Relaxed surfaces of CaCo2P2 (I4/mmm)

Miller indices refer to the conventional cell with roughly a = 3.9 Å, c = 9.5 Å. A slab's termination, or an adsorbate's site, needn't be the most stable one. Unless it was free, the lattice is the bulk crystal's, which may come from another functional.

A (001) slab (2 Ca, 4 Co and 4 P atoms, net moment 2 μB), relaxed in RPBE with the first 6 atoms held:
10
Lattice="3.8859 0 0 0 3.8859 0 0 0 23.4562" pbc="T T F"
P 0 0 6.328
Co 1.943 0 7.405
Co 0 1.943 7.405
P 1.943 1.943 8.524
Ca 0 0 9.827
P 1.943 1.943 11.129
Co 1.943 0 12.258
Co 0 1.943 12.258
P 0 0 13.467
Ca 1.943 1.943 14.576

A (001) slab (2 Ca, 4 Co and 4 P atoms, net moment 2 μB), relaxed in RPBE with the first 6 atoms held:
10
Lattice="3.8859 0 0 0 3.8859 0 0 0 23.4562" pbc="T T F"
Ca 1.943 1.943 6.376
P 0 0 7.486
Co 1.943 0 8.695
Co 0 1.943 8.695
P 1.943 1.943 9.827
Ca 0 0 11.129
P 1.943 1.943 12.505
Co 1.943 0 13.609
Co 0 1.943 13.609
P 0 0 14.688

A (001) slab with H added as an adsorbate (4 Ca, 8 Co, 1 H and 8 P atoms, net moment 4.5 μB), relaxed in RPBE with the first 12 atoms held:
21
Lattice="3.8859 3.8859 0 -3.8859 3.8859 0 0 0 23.4562" pbc="T T F"
P 0 0 6.328
P 0 3.886 6.328
Co 0 1.943 7.405
Co -1.943 3.886 7.405
Co 1.943 3.886 7.405
Co 0 5.829 7.405
P -1.943 1.943 8.524
P 1.943 1.943 8.524
Ca 0 0 9.827
Ca 0 3.886 9.827
P -1.943 1.943 11.129
P 1.943 1.943 11.129
Co 1.943 3.886 12.229
Co 0 1.943 12.255
Co -1.943 3.886 12.265
Co 0 5.829 12.255
P 0.048 3.886 13.451
P 3.837 3.886 13.451
Ca -1.943 2.1 14.687
Ca -1.943 5.672 14.687
H -1.943 3.886 16.097

A (001) slab with H added as an adsorbate (4 Ca, 8 Co, 1 H and 8 P atoms, net moment 4.1 μB), relaxed in RPBE with the first 12 atoms held:
21
Lattice="3.8859 3.8859 0 -3.8859 3.8859 0 0 0 23.4562" pbc="T T F"
Ca -1.943 1.943 6.376
Ca 1.943 1.943 6.376
P 0 0 7.486
P 0 3.886 7.486
Co 0 1.943 8.695
Co -1.943 3.886 8.695
Co 1.943 3.886 8.695
Co 0 5.829 8.695
P -1.943 1.943 9.827
P 1.943 1.943 9.827
Ca 0 0 11.129
Ca 0 3.886 11.129
P -1.943 1.943 12.5
P 1.943 1.943 12.5
Co 0 1.942 13.614
Co -1.944 3.886 13.614
Co 1.944 3.886 13.614
Co 0 5.83 13.614
P 0 0 14.729
P 0 3.886 14.662
H 3.885 3.886 16.162

A (001) slab with N added as an adsorbate (4 Ca, 8 Co, 1 N and 8 P atoms, net moment 3.6 μB), relaxed in RPBE with the first 12 atoms held:
21
Lattice="3.8859 3.8859 0 -3.8859 3.8859 0 0 0 23.4562" pbc="T T F"
P 0 0 6.328
P 0 3.886 6.328
Co 0 1.943 7.405
Co -1.943 3.886 7.405
Co 1.943 3.886 7.405
Co 0 5.829 7.405
P -1.943 1.943 8.524
P 1.943 1.943 8.524
Ca 0 0 9.827
Ca 0 3.886 9.827
P -1.943 1.943 11.129
P 1.943 1.943 11.129
Co 0 1.949 12.251
Co -1.937 3.886 12.251
Co 1.937 3.886 12.251
Co 0 5.822 12.251
P 0 0 13.404
P 0 3.886 13.521
Ca -1.944 1.944 14.674
Ca 1.944 1.944 14.674
N 0 7.77 15.071
